Relaxed structures from a DFT study of the aqueous cleavage of the Si-N bond of Si(NHSiH3)2F-NHSiH3 (a cluster model of silicon nitride) by H2O2 (keeping its O-O bond); 3 further explicit waters

They can include metastable forms and fragments. Learned potentials proposed many of the starting structures.

The reactants' complex (1 F, 20 H, 3 N, 5 O and 4 Si atoms, singlet), relaxed in B3LYP-D4 in a continuum of water:
33
pbc="F F F"
F -0.752 -2.134 0.463
Si -1.131 -0.547 0.489
N -1.073 0.005 -1.136
Si -0.724 1.674 -1.547
N 0.023 0.286 1.41
Si -0.277 1.305 2.78
N -2.682 -0.43 1.185
Si -4.08 0.487 0.721
O 2.919 0.322 0.755
O 3.617 -0.9 1.069
O 1.282 -1.291 -2.313
O 2.05 -2.744 -0.09
O 3.315 0.511 -1.895
H -1.729 -0.449 -1.779
H -1.488 2.627 -0.703
H -1.104 1.86 -2.966
H 0.719 1.95 -1.37
H 1.013 0.215 1.131
H -0.838 0.551 3.931
H -1.235 2.393 2.457
H 1.02 1.9 3.181
H -2.795 -0.952 2.059
H -4.279 1.682 1.583
H -3.902 0.936 -0.678
H -5.297 -0.356 0.83
H 0.447 -0.893 -1.972
H 3.015 -1.604 0.691
H 2.625 -0.14 -2.166
H 1.056 -1.696 -3.164
H 1.819 -2.311 -0.946
H 1.194 -2.813 0.365
H 4.158 0.109 -2.156
H 3.113 0.448 -0.218

The products' complex (1 F, 20 H, 3 N, 5 O and 4 Si atoms, singlet), relaxed in B3LYP-D4 in a continuum of water:
33
pbc="F F F"
F -0.96 1.398 2.414
Si 0.291 1.152 1.258
N 1.799 0.697 0.095
Si 3.21 -0.157 0.84
N -0.775 1.427 -0.054
Si -2.432 1.913 0.029
N -0.49 -2.404 -0.248
Si -2.173 -2.164 -0.631
O -0.171 -0.954 2.968
O 0.57 -0.446 1.838
O 0.019 1.178 -3.046
O 1.243 2.367 1.889
O 1.12 -1.138 -2.082
H 0.548 -1.715 -1.494
H 4.393 0.208 0.026
H 3.393 0.299 2.228
H 2.959 -1.606 0.745
H -0.418 1.344 -1.011
H -2.91 2.071 -1.369
H -3.302 0.917 0.704
H -2.62 3.211 0.73
H -0.796 -0.224 3.166
H -3.049 -2.045 0.564
H -2.326 -0.929 -1.435
H -2.607 -3.333 -1.434
H -0.22 -3.376 -0.085
H 1.821 -1.706 -2.434
H 0.835 2.874 2.605
H 2.11 1.581 -0.326
H 0.397 0.299 -2.812
H -0.111 -1.833 0.515
H -0.841 0.981 -3.445
H 1.493 0.113 -0.71

An intermediate (1 F, 20 H, 3 N, 5 O and 4 Si atoms, singlet), relaxed in B3LYP-D4 in a continuum of water:
33
pbc="F F F"
F -0.752 -0.183 -2.36
Si -0.023 -0.228 -0.787
N -1.128 -1.466 -0.315
Si -2.514 -2.015 -1.192
N -0.157 1.479 -0.657
Si -0.802 2.569 -1.832
N 1.545 -0.823 -1.654
Si 1.691 -2.628 -1.842
O 2.107 0.188 0.871
O 0.824 -0.471 0.778
O 1.277 2.526 1.898
O -0.334 1.844 3.971
O -0.225 -0.778 3.253
H -1.007 -1.874 0.61
H -2.174 -2.721 -2.454
H -3.461 -0.922 -1.53
H -3.224 -2.979 -0.309
H 0.199 1.918 0.193
H -2.235 2.327 -2.14
H -0.062 2.551 -3.121
H -0.686 3.938 -1.262
H 2.34 -0.462 -1.102
H 2.986 -2.876 -2.508
H 0.559 -3.062 -2.678
H 1.659 -3.202 -0.486
H 1.873 1.069 1.279
H 0.708 2.357 2.694
H 1.958 3.154 2.184
H 1.616 -0.374 -2.576
H -1.234 2.18 3.842
H -0.386 0.876 3.756
H 0.141 -0.691 2.336
H -1.078 -1.223 3.142

An intermediate (1 F, 20 H, 3 N, 5 O and 4 Si atoms, singlet), relaxed in B3LYP-D4 in a continuum of water:
33
pbc="F F F"
F -1.867 -1.062 0.152
Si -0.41 -0.485 -0.617
N 0.371 -0.5 1.095
Si -0.337 -1.545 2.392
N -0.268 -1.969 -1.477
Si -1.418 -3.255 -1.567
N -1.241 0.954 -1.078
Si -2.856 1.404 -0.661
O 1.098 0.235 -1.271
O 2.249 -0.628 -1.078
O 1.788 2.698 -0.318
O 3.971 1.09 0.153
O 0.352 2.211 1.968
H 1.37 -0.717 0.969
H -0.547 -2.9 1.856
H -1.571 -0.906 2.879
H 0.679 -1.574 3.469
H 0.548 -2.067 -2.078
H -2.757 -2.811 -2.036
H -1.616 -3.969 -0.28
H -0.893 -4.236 -2.554
H -0.718 1.647 -1.609
H -3.078 1.495 0.806
H -3.085 2.756 -1.238
H -3.89 0.494 -1.215
H 0.811 2.556 1.166
H 4.059 0.907 1.102
H 1.712 3.425 -0.955
H 1.486 1.88 -0.788
H 3.349 1.85 0.094
H 2.898 -0.023 -0.625
H 0.363 0.494 1.437
H -0.554 2.551 1.907

An intermediate (1 F, 20 H, 3 N, 5 O and 4 Si atoms, singlet), relaxed in B3LYP-D4 in a continuum of water:
33
pbc="F F F"
F -0.77 0.908 1.362
Si -0.658 -0.063 -0.093
N -2.387 -0.055 -0.22
Si -3.519 0.776 0.779
N 0.209 -1.283 0.842
Si -0.213 -1.653 2.492
N 0.271 1.243 -0.882
Si 0.347 2.865 -0.228
O -0.442 -1.169 -1.538
O -0.856 -0.55 -2.781
O 2.907 -0.447 1.234
O 2.034 -1.806 -2.346
O 2.751 0.367 -1.189
H -2.797 -0.617 -0.964
H -3.337 2.25 0.784
H -4.873 0.492 0.228
H -3.518 0.333 2.198
H 0.458 -2.119 0.31
H 0.302 -3.018 2.776
H -1.674 -1.647 2.75
H 0.428 -0.713 3.444
H 0.089 1.248 -1.89
H -0.972 3.467 0.08
H 0.993 3.709 -1.269
H 1.199 2.894 0.982
H 2.592 -0.514 -1.693
H -1.682 -1.023 -2.987
H 2.939 0.279 1.877
H 1.948 -0.708 1.174
H 2.369 -2.598 -1.899
H 1.095 -1.695 -2.029
H 1.78 0.76 -1.071
H 2.986 0.088 -0.233

A reactant or product on its own (1 F, 9 H, 2 N, 2 O and 3 Si atoms, singlet), relaxed in B3LYP-D4 in a continuum of water:
17
pbc="F F F"
O 0.188 -3.053 -0.89
O 0.201 -1.697 -1.414
Si 0.932 -0.659 -0.32
F 2.367 -1.31 0.025
N 0.076 -0.506 1.131
Si -1.642 -0.399 1.394
N 1.089 0.798 -1.161
Si 0.554 2.38 -0.657
H -0.769 -3.224 -0.818
H 0.648 -0.526 1.979
H -2.157 -1.595 2.107
H -2.28 -0.305 0.061
H -1.974 0.801 2.201
H 1.567 0.767 -2.064
H -0.884 2.357 -0.295
H 1.311 2.874 0.52
H 0.772 3.296 -1.801
